Relaxed structures: amorphous Si51Al40B9 oxide

A learned potential made each cell by melting and quenching, and DFT then relaxed it at 0 K.

A cell of the glass, with its volume free (Al15B3O65Si19), relaxed in r2SCAN+rVV10:
102
Lattice="10.9174 0 0 0 10.9174 0 0 0 10.9174" pbc="T T T"
Al 1.667 1.685 0.083
O 7.983 9.297 0.195
Si 6.409 3.632 0.408
O 3.256 5.447 0.351
Si 2.056 6.588 0.483
O 9.851 3.056 0.588
Al 3.436 3.586 0.8
O 1.617 3.317 0.89
O 6.772 4.989 1.234
Al 10.339 1.264 1.348
O 6.318 2.379 1.443
O 1.266 0.811 1.678
Al 0.103 3.87 1.686
O 8.972 0.442 1.811
Al 8.137 9.898 1.767
Al 4.884 9.96 1.755
O 1.769 6.928 1.986
O 4.162 8.392 1.994
O 3.757 0.178 2.407
O 4.046 3.114 2.383
O 10.473 5.227 2.538
O 6.504 9.824 2.475
O 10.577 2.472 2.815
Si 6.356 5.37 2.764
Si 2.232 0.198 2.898
Si 5.517 2.667 2.859
O 4.908 6.073 2.866
Si 4.41 7.539 3.33
Al 1.585 7.982 3.322
O 1.616 9.692 3.275
O 7.454 6.334 3.412
O 8.749 9.055 3.378
O 6.233 3.963 3.584
O 5.875 1.438 3.873
Si 10.795 5.765 4.015
O 0.227 7.309 4.126
Al 6.958 8.989 4.064
Si 9.929 1.933 4.199
O 10.216 0.347 4.27
O 2.204 1.183 4.252
O 3.038 7.414 4.259
O 5.417 8.272 4.346
O 8.344 2.161 4.377
O 1.105 4.733 4.561
Si 9.32 9.979 4.644
Si 7.131 1.223 4.874
O 7.668 10.563 4.87
Al 8.098 6.255 4.991
O 9.602 5.477 5.098
O 10.607 2.663 5.476
O 7.604 7.922 5.577
Si 2.713 1.308 5.766
Si 0.822 3.735 5.76
O 9.888 9.307 5.932
O 4.27 1.526 6.025
Al 3.142 7.149 6.041
O 2.118 2.818 6.34
O 4.334 5.903 6.277
O 6.792 1.448 6.427
O 6.921 5.896 6.36
O 1.614 6.558 6.589
B 6.842 7.378 6.586
O 2.19 0.177 6.753
O 3.343 8.68 6.806
O 5.52 3.585 6.991
Si 5.519 5.171 7.024
Si 5.415 1.969 7.094
O 0.683 4.483 7.256
B 0.777 5.983 7.396
O 6.168 7.846 7.613
Al 10.257 9.615 7.617
Si 2.386 9.692 7.587
O 10.436 0.43 7.853
O 0.968 9.125 7.999
Al 2.045 3.54 8.1
O 10.909 6.5 8.347
O 5.112 1.375 8.543
O 5.773 5.595 8.594
O 8.92 9.056 8.565
O 3.171 4.615 8.693
O 9.615 2.606 8.923
B 6.071 7.115 8.904
Si 10.745 1.46 8.974
O 1.325 2.238 9.014
O 3.262 10.101 8.979
O 4.789 7.317 9.632
O 7.233 7.265 9.648
Al 4.245 0.529 9.78
O 9.362 5.043 9.842
Al 4.309 5.425 9.753
Si 10.423 6.248 9.874
Si 8.424 8.349 9.911
Si 9.074 3.511 10.129
Al 3.831 8.733 10.104
O 7.489 3.284 10.205
O 0.051 0.929 10.54
O 9.724 7.525 10.498
O 2.399 7.882 10.521
O 3.374 1.734 10.737
O 4.954 3.91 10.656
O 0.756 5.771 10.78
O 4.763 10.1 10.884

A cell of the glass, with its volume free (Al14B4O63Si18), relaxed in r2SCAN+rVV10:
99
Lattice="10.8659 0 0 0 10.8659 0 0 0 10.8659" pbc="T T T"
O 0.09 5.406 0.042
O 2.352 7.666 0.13
Si 8.891 8.502 0.085
Al 0.288 3.657 0.204
O 7.314 8.285 0.336
O 8.496 5.618 0.549
O 4.363 3.182 0.591
Al 5.805 7.515 0.603
Al 5.766 4.197 0.725
O 8.056 1.913 0.781
Si 10.015 6.174 1.062
O 9.782 7.763 1.287
O 2.501 10.045 1.343
Al 2.874 2.449 1.442
O 5.998 5.866 1.414
O 1.572 3.597 1.559
Al 2.828 8.383 1.62
O 10.007 3.417 1.791
O 4.61 8.103 1.845
O 7.033 3.945 1.988
B 7.056 5.339 2.186
Al 8.415 2.798 2.27
O 10.629 5.756 2.589
O 2.515 1.399 2.774
Al 0.459 3.988 2.967
O 2.153 7.707 3.097
O 6.639 8.739 3.134
O 7.629 5.929 3.254
Si 5.137 8.215 3.436
Al 0.885 6.635 3.606
O 4.181 2.693 3.675
B 3.171 1.713 3.883
O 8.358 2.555 3.99
O 1.642 5.1 4.147
O 5.282 6.739 4.121
O 4.047 9.032 4.236
O 7.787 10.798 4.253
O 0.014 3.121 4.432
O 6.053 4.334 4.44
Si 7.569 9.232 4.372
Si 6.575 5.863 4.54
O 8.941 8.356 4.458
Si 5.153 3.113 4.907
O 0.563 7.741 4.93
Al 2.509 8.398 4.854
Si 9.475 2.876 5.137
O 2.957 1.312 5.152
O 5.982 1.924 5.521
Al 7.448 0.973 5.59
O 6.623 8.854 5.649
Al 2.463 5.055 5.689
Si 10.05 8.275 5.653
O 2.951 6.842 5.934
O 2.099 9.72 5.867
O 9.265 1.443 6.032
O 4.031 3.922 5.965
O 7.219 6.111 5.959
O 8.978 3.954 6.202
O 10.147 9.788 6.228
Si 2.281 0.366 6.288
O 0.836 1.011 6.677
O 9.722 7.243 6.817
Si 10.237 0.376 6.886
O 7.358 0.025 7.049
Al 7.732 4.816 6.991
O 1.813 4.661 7.25
Si 6.68 9.439 7.178
B 3.457 6.866 7.255
O 6.258 3.953 7.435
Si 4.738 4.332 7.463
O 4.428 5.906 7.534
O 3.207 0.567 7.601
O 5.152 9.619 7.716
O 7.401 8.375 8.108
Al 8.748 7.335 8.225
O 2.964 7.61 8.258
O 9.859 0.314 8.453
Si 4.337 10.721 8.526
O 3.776 3.518 8.598
O 8.303 5.547 8.576
Si 2.161 4.314 8.774
O 5.148 1.093 9.196
O 1.258 3.318 9.604
O 2.686 5.504 9.692
O 9.517 7.753 9.678
Si 3.221 7.039 9.815
O 3.552 9.982 9.757
Al 4.141 2.27 9.893
Si 10.329 0.118 9.987
O 9.117 3.453 10.043
Si 8.128 4.772 10.03
O 0.991 10.516 10.036
O 6.602 4.285 10.111
O 4.792 7.071 10.158
O 10.257 1.609 10.697
Si 2.437 10.625 10.739
O 2.838 1.397 10.823
B 9.022 2.263 10.803
O 9.314 10.073 10.843

A cell of the glass, with its volume free (Al15B3O65Si19), relaxed in r2SCAN+rVV10:
102
Lattice="11.186 0 0 0 11.186 0 0 0 11.186" pbc="T T T"
Si 1.348 0.164 0.138
O 9.538 4.822 0.344
O 3.82 3.441 0.445
O 2.424 1.325 0.466
O 10.866 8.232 0.485
O 8.924 1.318 0.79
O 2.412 5.665 0.915
O 7.038 5.387 0.967
O 4.068 10.309 1.002
O 6.344 8.68 1.139
O 0.716 10.525 1.401
O 2.062 8.234 1.504
Al 5.046 0.389 1.606
Si 8.48 5.062 1.571
Si 0.584 8.908 1.657
Al 5.587 5.886 1.785
Al 9.525 2.344 1.981
Si 2.584 6.808 2.065
Si 3.913 3.298 2.158
O 6.565 11.088 2.285
O 8.613 3.709 2.447
O 4.844 4.498 2.539
O 8.998 6.336 2.481
O 4.177 6.975 2.451
O 4.69 1.902 2.581
O 11.12 2.201 2.567
O 2.394 3.294 2.647
Si 6.61 9.511 2.565
O 8.059 8.857 3.018
O 11.15 8.502 3.091
O 6.467 6.712 3.173
O 1.733 6.332 3.315
Si 8.016 7.273 3.358
Si 1.234 2.497 3.457
O 5.519 9.17 3.677
Al 0.406 7.131 4.034
Al 5.004 7.587 4.006
O 1.91 1.186 4.094
Al 5.268 1.887 4.408
O 6.944 2.271 4.721
O 0.813 3.464 4.699
O 4.422 0.414 4.778
O 8.313 7.05 4.939
O 10.76 5.862 4.966
Si 2.863 0.381 5.128
O 2.24 10.068 5.071
O 4.231 3.018 5.228
O 9.431 3.469 5.23
O 3.62 7.837 5.278
Si 10.818 4.278 5.394
Si 7.852 3.228 5.629
O 0.997 7.757 5.636
O 7.189 4.707 5.712
O 3.574 5.257 5.671
O 5.818 6.919 5.662
B 3.58 3.946 5.928
Si 7.305 6.299 5.947
Si 2.338 8.7 5.863
Al 4.282 6.595 6.417
O 2.617 0.916 6.661
Al 0.182 6.546 6.755
O 0.093 4.638 6.942
O 7.975 2.59 7.125
O 2.824 3.591 7.09
O 9.94 7.278 7.353
O 2.497 8.814 7.443
O 7.682 6.544 7.497
Si 2.664 2.074 7.744
B 8.957 6.668 8.023
O 1.387 6.336 8.112
O 4.19 6.691 8.144
O 1.166 2.438 8.322
Al 1.292 4.471 8.355
Al 2.593 7.544 8.59
Si 8.004 2.267 8.681
O 6.757 1.316 9.035
O 3.666 1.914 8.97
O 9.393 1.431 9.107
O 9.211 6.068 9.233
Al 11.017 2.195 9.369
O 8.165 3.642 9.533
O 10.814 3.95 9.481
O 4.802 10.503 9.501
O 2.49 4.551 9.686
Al 4.899 7.08 9.739
O 6.329 7.97 9.81
Si 9.385 4.662 9.945
Si 6.009 0.231 9.992
O 3.425 8.061 10.07
O 1.98 10.362 10.237
O 9.945 9.979 10.369
O 7.226 10.446 10.537
Al 3.587 9.774 10.607
Al 9.52 0.397 10.68
O 0.092 1.053 10.656
Al 3.721 1.898 10.674
O 4.693 5.783 10.935
Si 7.119 8.811 10.906
Si 3.292 4.92 10.995
B 9.813 8.806 11.018
O 8.594 8.191 11.081
O 5.333 1.231 11.17

A cell of the glass, with its volume free (Al15B3O65Si19), relaxed in r2SCAN+rVV10:
102
Lattice="11.1516 0 0 0 11.1516 0 0 0 11.1516" pbc="T T T"
Al 5.017 6.081 0.246
Si 2.177 7.126 0.511
O 8.045 9.143 0.58
Si 0.259 1.583 0.688
O 7.181 0.704 0.962
Si 5.705 1.588 1.026
O 0.089 3.204 0.98
O 3.743 6.94 0.957
O 9.998 0.912 1.119
Si 2.999 0.124 1.151
O 1.607 1.008 1.35
O 4.361 0.981 1.615
O 8.696 3.483 1.646
O 6.161 5.626 1.585
O 10.097 5.645 1.655
Al 8.574 1.618 1.768
Si 10.296 4.055 1.939
O 1.187 6.968 1.851
O 6.177 2.769 2.018
Al 7.112 4.152 2.132
Si 8.417 8.785 2.109
O 9.921 8.204 2.22
O 2.961 10.08 2.195
Si 10.842 6.89 2.427
O 7.342 7.691 2.708
O 8.265 10.147 2.943
Si 6.337 6.501 3.011
O 10.768 3.837 3.43
O 8.514 1.535 3.481
O 7.138 5.127 3.657
O 4.977 6.823 3.747
Al 2.819 10.069 3.899
Si 8.294 0.104 4.109
O 10.701 6.589 4.084
O 1.25 10.815 4.276
O 2.793 8.376 4.35
O 4.346 10.625 4.655
Al 10.685 4.842 4.818
Si 3.768 7.254 4.802
O 6.948 0.05 4.981
O 9.554 10.797 5.132
Si 7.541 4.862 5.323
O 8.694 8.555 5.283
O 9.079 4.635 5.383
O 3.121 5.943 5.408
Si 0.162 10.525 5.387
Al 10.208 7.661 5.5
Si 5.426 0.143 5.584
O 7.02 6.352 5.78
O 0.119 8.979 5.776
O 6.69 3.706 5.942
O 0.775 4.857 5.944
B 8.829 9.665 5.996
O 5.143 1.653 6.109
O 4.742 7.866 6.072
O 3.001 3.493 6.198
Si 2.303 4.909 6.397
O 0.317 0.353 6.655
Si 5.892 6.867 6.779
O 3.019 0.326 6.881
O 9.882 6.726 6.88
Al 3.498 2.053 6.978
O 5.697 10.48 7.056
O 8.474 10.059 7.193
Al 6.139 2.731 7.262
Al 4.772 9.061 7.536
O 5.187 5.7 7.577
Si 1.592 0.317 7.664
O 6.331 8.032 7.825
O 7.269 1.449 7.948
O 2.319 5.519 7.941
O 1.795 1.927 8.125
Al 7.206 10.762 8.101
O 4.628 2.76 8.239
Si 9.742 6.578 8.456
O 6.992 4.024 8.606
B 8.37 4 8.84
O 9.1 5.097 8.788
O 3.729 8.843 8.793
O 1.386 10.379 8.772
B 8.249 1.612 8.963
Al 5.838 5.268 9.091
O 0.073 6.595 9.09
O 8.895 2.773 9.189
Si 1.281 5.533 9.207
O 8.756 7.617 9.184
O 0.644 4.036 9.258
Si 1.367 2.629 9.546
Al 7.134 8.057 9.455
O 8.461 0.442 9.614
O 6.766 9.809 9.585
Al 2.544 9.599 9.816
Al 4.333 2.971 9.958
O 0.37 1.559 10.223
O 6.19 6.707 10.154
O 2.704 2.829 10.397
O 4.836 4.639 10.38
O 5.585 2.007 10.649
O 1.989 5.857 10.627
O 3.242 10.882 10.778
O 1.828 8.475 10.924
Al 7.709 10.621 10.886

A cell of the glass, with its volume free (Al15B3O65Si19), relaxed in r2SCAN+rVV10:
102
Lattice="11.4626 0 0 0 11.4626 0 0 0 11.4626" pbc="T T T"
O 4.613 1.933 0.047
O 6.372 7.458 0.083
O 0.677 4.312 0.406
Al 2.375 7.917 0.44
B 8.18 1.318 0.488
Al 7.959 6.641 0.505
Al 6.942 9.137 0.48
Al 0.727 10.11 0.581
O 4.76 5.399 0.664
Si 3.515 1.043 0.79
O 8.312 2.612 0.841
O 8.822 0.265 0.964
O 8.5 8.332 1.004
O 2.244 1.969 1.124
O 10.535 7.2 1.126
B 9.886 8.356 1.141
Al 0.525 1.891 1.172
O 10.537 9.575 1.221
Al 11.363 5.662 1.299
O 1.69 6.526 1.254
O 0.27 0.157 1.406
O 9.836 4.774 1.412
O 2.123 9.313 1.538
O 6.055 10.032 1.609
Si 9.363 3.332 1.882
O 7.473 5.902 1.957
Al 10.111 11.204 2
O 4.099 0.337 2.088
Al 4.448 4.486 2.061
O 10.624 2.376 2.175
O 5.385 3.253 2.716
Si 5.143 10.737 2.738
Si 2.054 6.241 2.836
O 3.093 5.054 2.976
O 8.358 3.695 3.167
O 0.447 5.79 3.189
Si 2.571 9.251 3.168
Si 8.017 5.404 3.365
O 4.127 9.599 3.351
O 2.487 7.627 3.509
O 9.708 11.215 3.618
O 6 0.035 3.84
O 9.328 6.228 3.819
Al 6.592 3.419 3.893
O 1.486 10.123 3.912
O 6.769 5.124 4.338
Si 10.835 6.555 4.286
O 11.175 8.077 4.341
Al 0.464 9.436 5.153
Si 9.636 11.356 5.212
Al 6.625 0.587 5.333
O 6.841 2.426 5.317
O 10.196 1.414 5.652
O 11.093 5.818 5.708
O 8.126 11.312 5.734
O 8.797 4.408 5.927
O 10.677 10.353 5.896
O 1.687 9.052 6.352
Si 10.097 4.961 6.627
O 5.475 0.478 6.656
Al 7.508 3.469 6.659
O 11.011 3.556 6.947
Si 10.054 2.111 7.067
O 2.615 2.542 7.179
O 8.604 2.417 7.634
O 6.31 4.337 7.559
Al 1.026 2.877 7.813
B 5.821 0.592 7.914
Si 1.653 9.096 7.908
O 9.696 5.757 7.965
O 11.224 1.525 8.157
O 6.916 0.065 8.512
Si 3.568 2.342 8.473
O 0.085 9.125 8.568
O 2.542 10.296 8.631
O 1.95 7.659 8.716
O 5.031 1.448 8.778
O 4.116 3.761 8.975
Si 5.616 4.503 9
O 1.159 3.798 9.248
O 2.524 1.416 9.363
O 9.366 0.064 9.624
Si 9.788 5.732 9.576
O 5.339 5.994 9.591
Si 0.556 7.911 9.553
Al 10.911 0.749 9.752
Si 7.81 11.244 9.816
Si 2.305 11.344 9.834
O 11.113 6.656 9.909
O 10.17 4.223 10.013
O 6.483 3.652 10.066
O 0.737 11.132 10.344
Al 5.874 2.114 10.414
O 8.549 6.245 10.405
Si 0.161 3.69 10.488
O 7.375 9.88 10.465
O 7.274 1.058 10.851
O 11.322 2.087 10.895
O 1.022 8.597 10.979
Si 5.032 6.592 11.077
O 3.841 7.668 11.116
O 3.12 11.211 11.221

A cell of the glass, with its volume free (Al14B4O63Si18), relaxed in r2SCAN+rVV10:
99
Lattice="10.8248 0 0 0 10.8248 0 0 0 10.8248" pbc="T T T"
O 5.761 4.768 0.01
B 7.069 5.142 0.09
Al 0.98 7.066 0.218
Al 4.946 3.186 0.276
O 3.263 3.769 0.284
O 1.909 8.592 0.297
Si 8.692 1.366 0.42
O 10.082 7.596 0.467
Al 0.84 1.677 0.56
O 1.744 0.04 0.749
B 8.703 9.613 0.712
O 7.183 6.35 0.766
O 1.549 5.613 0.856
Al 5.266 6.575 0.863
O 9.245 10.77 1.12
O 4.113 9.645 1.267
Si 2.838 4.871 1.454
Al 8.7 7.041 1.544
O 8.009 2.178 1.635
O 8.037 8.762 1.587
O 5.414 2.419 1.688
Al 6.246 9.415 1.664
O 4.069 5.816 1.803
Si 2.709 10.11 1.968
O 0.94 2.131 2.191
O 9.594 5.773 2.308
O 5.699 7.831 2.337
O 6.463 0.087 2.397
Si 6.645 1.685 2.393
O 2.608 4.016 2.811
O 1.895 9.033 2.809
O 3.16 0.505 2.917
Si 1.407 3.11 3.355
O 1.038 6.585 3.41
O 7.52 6.894 3.547
B 6.159 7.23 3.513
Si 10.579 5.6 3.564
O 6.758 2.161 3.923
O 0.222 4.073 3.856
Si 1.596 7.977 4.029
Si 3.083 0.859 4.481
O 1.978 2.153 4.649
O 5.442 6.932 4.595
O 3.017 7.731 4.739
O 9.706 6.044 4.869
O 4.455 1.477 5.015
Si 8.115 6.194 4.952
O 0.504 8.602 4.994
Si 6.071 1.525 5.231
O 7.383 4.804 5.237
O 2.541 10.576 5.443
O 6.65 0.073 5.586
Si 4.304 7.482 5.657
O 8.93 2.716 5.83
O 10.663 0.293 6.015
O 2.63 4.257 5.966
Al 1.025 9.92 6.025
O 7.874 7.25 6.168
Si 7.66 3.561 6.267
O 6.329 2.637 6.392
O 4.942 8.755 6.363
Al 2.18 2.685 6.481
Al 10.021 1.687 6.667
O 3.964 6.378 6.788
Al 6.164 9.829 6.83
O 1.314 6.313 6.992
Si 2.701 5.393 7.086
O 0.621 2.736 7.29
O 1.564 8.994 7.431
Si 8.383 7.715 7.6
O 3.14 1.875 7.743
O 7.848 4.241 7.732
Si 0.816 7.644 7.728
O 9.947 8.243 7.753
O 7.427 9.021 7.924
O 5.831 0.064 8.216
O 9.617 1.647 8.381
O 2.823 4.665 8.523
Al 4.278 0.805 8.654
O 8.488 6.509 8.717
Si 10.735 2.694 8.887
Si 8.729 4.866 8.895
O 10.231 4.276 8.992
Al 2.967 3.129 9.301
O 0.639 7.265 9.306
Al 7.132 10.299 9.39
O 3.66 10.181 9.503
O 4.5 2.198 9.733
Al 10.112 8.533 9.688
O 1.347 2.423 9.793
O 0.317 9.957 9.896
O 7.602 0.982 10.144
O 8.575 9.331 10.15
O 8.109 4.514 10.354
O 4.541 7.58 10.448
Si 4.411 9.181 10.499
O 6.041 9.588 10.668
B 1.325 9.755 10.724
O 10.064 2.113 10.792
